Relaxed point defects in CuHgSeBr (Pmma)

Each is one defect in a periodic cell, named by the atoms that it adds and removes. Nearby atoms may have rearranged, and its site needn't be the most stable one. Unless it was free, the lattice is the bulk crystal's, which may come from another functional.

One interstitial H atom (Br12Cu12HHg12Se12, charge +1), relaxed in HSE06:
49
Lattice="0 0 9.7352 10.0457 0 0 0 12.8454 0" pbc="T T T"
Hg 0.017 2.131 0.037
Hg 4.897 2.102 0.029
Hg 5.005 6.393 0.035
Hg 0.002 10.663 0.049
Hg 5.012 10.655 0.032
Hg 0.078 6.481 0.108
Br 2.463 4.226 0.591
Br 2.514 8.528 0.611
Br 2.479 12.837 0.578
Se 5.015 2.093 2.523
Se 9.985 2.107 2.529
Se 5.04 6.37 2.527
Se 5.042 10.655 2.522
Se 10.008 10.679 2.543
Se 10.018 6.414 2.601
Hg 7.497 2.071 2.729
Cu 1.015 12.824 2.745
Cu 0.972 4.241 2.757
Cu 3.99 4.228 2.769
Hg 7.526 6.385 2.809
Cu 3.996 8.518 2.793
Cu 1.038 8.573 2.828
Hg 7.524 10.647 2.819
Cu 3.999 12.797 2.762
Br 2.475 4.258 4.737
Br 2.496 12.784 4.714
Br 2.539 8.531 4.766
Br 7.513 4.195 5.025
Br 7.504 8.515 5.027
Br 7.445 12.818 4.984
Hg 2.632 2.115 6.623
H 9.702 3.2 6.89
Hg 2.537 6.418 6.938
Cu 5.96 4.249 6.959
Cu 8.539 4.837 7.042
Cu 6.057 8.573 6.995
Cu 8.895 8.626 7.011
Hg 2.503 10.666 6.973
Cu 8.769 12.684 6.977
Cu 6.031 12.81 6.994
Se 0.157 1.837 7.254
Se 5.037 2.105 7.28
Se 5.017 6.407 7.275
Se 0.065 6.553 7.346
Se 0.019 10.699 7.285
Se 4.984 10.683 7.274
Br 7.56 0.011 9.186
Br 7.637 4.184 9.206
Br 7.516 8.53 9.204

One interstitial H atom (Br12Cu12HHg12Se12, atomic moments summing to 0.8 μB), relaxed in HSE06:
49
Lattice="0 0 9.7352 10.0457 0 0 0 12.8454 0" pbc="T T T"
Br 2.569 0.016 0.382
Br 2.438 4.282 0.542
Br 2.459 8.6 0.563
Cu 3.968 0.03 2.518
Se 9.999 2.06 2.493
Se 5.024 2.209 2.472
Se 5.016 6.445 2.479
Se 9.998 6.425 2.477
Se 5.014 10.711 2.48
Se 9.978 10.76 2.472
Hg 7.509 2.198 2.737
Cu 0.98 4.227 2.712
Cu 3.9 4.318 2.73
Cu 0.966 8.612 2.745
Cu 3.946 8.588 2.74
Hg 7.51 6.435 2.781
Hg 7.495 10.712 2.751
Cu 0.535 12.824 3.618
Br 2.734 0.101 4.653
Br 2.445 4.315 4.695
Br 2.47 8.592 4.696
H 0.002 11.947 4.847
Br 7.311 0.101 5.038
Br 7.59 4.313 5.003
Br 7.565 8.589 4.996
Cu 9.514 12.823 6.076
Hg 2.539 6.443 6.913
Cu 9.084 8.602 6.929
Hg 2.555 10.712 6.94
Hg 2.542 2.196 6.954
Cu 9.07 4.222 6.976
Cu 6.144 4.332 6.982
Cu 6.115 8.602 6.977
Cu 6.088 0.037 7.176
Se 0.052 2.057 7.196
Se 5.025 2.216 7.23
Se 0.049 6.419 7.206
Se 5.032 6.46 7.225
Se 5.034 10.72 7.231
Se 0.069 10.75 7.205
Br 7.595 8.603 9.137
Br 7.617 4.279 9.15
Br 7.483 0.02 9.31
Hg 10.043 1.832 9.712
Hg 5.013 2.23 9.718
Hg 10.04 6.432 9.709
Hg 5.014 6.452 9.72
Hg 5.012 10.693 9.723
Hg 10.026 10.88 9.704

One interstitial H atom (Br12Cu12HHg12Se12, charge -1), relaxed in HSE06:
49
Lattice="0 0 9.7352 10.0457 0 0 0 12.8454 0" pbc="T T T"
Br 2.631 0.034 0.368
Br 2.457 4.308 0.545
Br 2.534 8.532 0.58
Cu 4.024 0.021 2.509
Se 10.044 2.03 2.488
Se 5.067 2.211 2.474
Se 5.041 6.444 2.494
Se 10.013 6.433 2.476
Se 5.092 10.71 2.486
Se 0.021 10.815 2.46
Cu 0.97 4.216 2.688
Cu 3.953 4.308 2.737
Hg 7.557 2.161 2.76
Hg 7.529 6.439 2.801
Cu 0.944 8.64 2.763
Cu 3.994 8.608 2.761
Hg 7.589 10.771 2.768
Cu 0.604 0.051 3.704
Br 2.937 0.102 4.702
Br 2.446 4.326 4.674
Br 2.491 8.578 4.694
H 0.007 11.923 4.834
Br 7.102 0.102 5.001
Br 7.589 4.323 5.022
Br 7.529 8.576 5.005
Cu 9.431 0.041 5.952
Hg 2.498 2.159 6.922
Hg 2.523 6.438 6.906
Cu 9.13 8.632 6.876
Hg 2.461 10.781 6.925
Cu 9.085 4.207 6.991
Cu 6.111 4.326 6.985
Cu 6.063 8.619 6.973
Cu 6.018 0.029 7.197
Se 0.008 2.015 7.174
Se 4.986 2.226 7.239
Se 0.034 6.428 7.203
Se 5.009 6.455 7.228
Se 4.955 10.718 7.242
Se 10.022 10.812 7.199
Br 7.516 8.532 9.135
Br 7.614 4.298 9.153
Br 7.423 0.037 9.339
Hg 10.036 1.789 9.698
Hg 5.01 2.243 9.724
Hg 5.015 6.462 9.728
Hg 10.03 6.454 9.707
Hg 5.008 10.682 9.731
Hg 10.023 10.688 9.697
